Relaxed structures from a DFT study of these cases:
- Cu in place of one Ti atom 1.3 Å below the Al-terminated γ-TiAl(110) surface; indices of the four-atom cell
- Cu in place of one Ti atom 4.2 Å below the Al-terminated γ-TiAl(110) surface; indices of the four-atom cell

They can include metastable forms, forms that only their symmetry keeps from distorting, and reference structures, such as a clean host or a free molecule. Many lattices were held, and may come from another functional. Learned potentials proposed many of the starting structures, and made any amorphous part.

A slab (30 Al, 1 Cu and 23 Ti atoms), relaxed in rev-vdW-DF2 with the first 18 atoms held:
54
Lattice="8.5959 0 0 -2.7507 7.9604 0 0 0 24.7" pbc="T T F"
Al 4.298 0 5.5
Al -0.459 1.327 5.5
Al 3.381 2.654 5.5
Al -1.375 3.98 5.5
Al 2.464 5.307 5.5
Al -2.292 6.634 5.5
Ti 1.92 0.663 6.904
Ti 5.759 1.99 6.904
Ti 1.003 3.317 6.904
Ti 4.842 4.644 6.904
Ti 0.086 5.97 6.904
Ti 3.925 7.297 6.904
Al 4.298 0 8.307
Al -0.459 1.327 8.307
Al 3.381 2.654 8.307
Al -1.375 3.98 8.307
Al 2.464 5.307 8.307
Al -2.292 6.634 8.307
Ti 1.923 0.662 9.716
Ti 5.768 1.992 9.74
Ti 4.834 4.641 9.74
Ti 0.083 5.971 9.716
Ti 3.926 7.297 9.72
Ti 1.003 3.316 9.752
Al 4.303 0.008 11.108
Al -0.455 1.335 11.119
Al 3.38 2.651 11.127
Al -1.373 3.981 11.128
Al 2.462 5.298 11.12
Al 6.299 6.624 11.108
Ti 1.908 0.655 12.469
Ti 5.802 2.001 12.532
Ti 4.801 4.63 12.532
Ti 0.099 5.976 12.469
Ti 3.926 7.296 12.476
Ti 1.004 3.315 12.598
Al -0.459 1.329 13.932
Al 3.367 2.657 13.934
Al -1.359 3.974 13.934
Al 2.467 5.302 13.933
Al -2.291 6.633 13.893
Al 1.549 7.959 13.893
Ti 1.919 0.683 15.255
Ti 0.089 5.948 15.256
Ti 3.927 7.296 15.322
Ti 5.651 1.974 15.381
Ti 4.954 4.658 15.381
Cu 1.003 3.316 15.551
Al -0.443 1.372 16.621
Al 3.319 2.7 16.639
Al -1.311 3.932 16.639
Al 2.452 5.26 16.621
Al -2.214 6.684 16.63
Al 1.472 7.909 16.629

A slab (30 Al, 1 Cu and 23 Ti atoms), relaxed in rev-vdW-DF2 with the first 18 atoms held:
54
Lattice="8.5959 0 0 -2.7507 7.9604 0 0 0 24.7" pbc="T T F"
Al 4.298 0 5.5
Al -0.459 1.327 5.5
Al 3.381 2.654 5.5
Al -1.375 3.98 5.5
Al 2.464 5.307 5.5
Al -2.292 6.634 5.5
Ti 1.92 0.663 6.904
Ti 5.759 1.99 6.904
Ti 1.003 3.317 6.904
Ti 4.842 4.644 6.904
Ti 0.086 5.97 6.904
Ti 3.925 7.297 6.904
Al 4.298 0 8.307
Al -0.459 1.327 8.307
Al 3.381 2.654 8.307
Al -1.375 3.98 8.307
Al 2.464 5.307 8.307
Al -2.292 6.634 8.307
Ti 1.964 0.676 9.745
Ti 0.958 3.305 9.745
Ti 4.858 4.652 9.71
Ti 0.086 5.971 9.714
Ti 3.909 7.289 9.71
Ti 5.759 1.99 9.769
Al 4.306 0.018 11.133
Al 8.109 1.342 11.119
Al 3.408 2.64 11.119
Al 7.211 3.964 11.133
Al 2.477 5.32 11.104
Al 6.289 6.623 11.105
Ti 1.813 0.647 12.491
Cu 5.756 1.991 12.526
Ti 1.108 3.337 12.491
Ti 4.836 4.596 12.492
Ti 0.085 5.972 12.5
Ti 3.929 7.348 12.491
Al 4.309 0.015 13.887
Al 8.109 1.346 13.892
Al 3.406 2.641 13.893
Al 7.206 3.971 13.887
Al 2.476 5.323 13.919
Al 6.288 6.623 13.919
Ti 1.962 0.674 15.298
Ti 5.757 1.994 15.297
Ti 0.956 3.315 15.298
Ti 4.845 4.663 15.355
Ti 0.083 5.975 15.351
Ti 3.918 7.286 15.354
Al 4.297 0.012 16.632
Al 8.132 1.326 16.619
Al 3.38 2.664 16.62
Al 7.216 3.977 16.632
Al 2.446 5.294 16.649
Al -2.279 6.657 16.648
